Computed properties of Y3TlZnAs4 (P-43m)

Y3TlZnAs4 was derived from Y3TlZnP4 (P-43m; itself a randomly generated crystal) by replacing P by As.

Structure relaxed by PBE in the program GPAW. Also run on that structure: the hybrid HSE06@PBE (GPAW) and GLLB-SC (GPAW). Relaxed separately: the machine-learned potential PET-OMat-S.

Computing times, on virtual CPUs of a shared server
Method | k-points | One run
PBE (GPAW) | 4×4×4 | 90 s on 2 CPUs
GLLB-SC (GPAW) | 4×4×4 | 64 s on 2 CPUs
HSE06@PBE (GPAW) | 2×2×2 | 73 s on 2 CPUs
PET-OMat-S | n/a | under 1 s on 1 CPU
One run is the wall time to compute the 9-atom cell from scratch, at fixed geometry with those k-points, plus any analysis of its bands, orbitals and charges, which differs between methods.

Spin-orbit coupling is left out of the properties listed below, though the crystal holds Tl.

Property | Method and value
Band gap (eV) | PBE gives 0.99, HSE06@PBE gives 1.37, GLLB-SC gives 1.84
Formation energy (eV/atom) | PBE gives −0.775, PET-OMat-S gives −0.765
Volume per atom (Å³) | PBE gives 32.65, PET-OMat-S gives 32.99
Bulk modulus (GPa) | PET-OMat-S gives 37
Harmonic-mean electron mass (m_e) | PBE gives 0.700, GLLB-SC gives 0.686
Harmonic-mean hole mass (m_e) | PBE gives 0.78, GLLB-SC gives 0.74

In PBE the gap is indirect; the valence edge is mainly As p and Y d; the conduction edge is mainly Y d.

At 0 K, PET-OMat-S finds no imaginary vibration in a supercell of 72 atoms.

The crystal is cubic (P-43m). Its primitive cell in POSCAR format:
Y3TlZnAs4
1.0
3.8384 -2.7142 -4.7011
3.8384 5.4283 0
3.8384 -2.7142 4.7011
As Zn Y Tl
4 1 3 1
Direct
0.2265 0.2265 0.7735
0.7735 0.2265 0.2265
0.2265 0.7735 0.2265
0.7735 0.7735 0.7735
0 0 0
0.5 0 0
0 0 0.5
0 0.5 0
0.5 0.5 0.5

Tl has 4 As at 3.15 Å.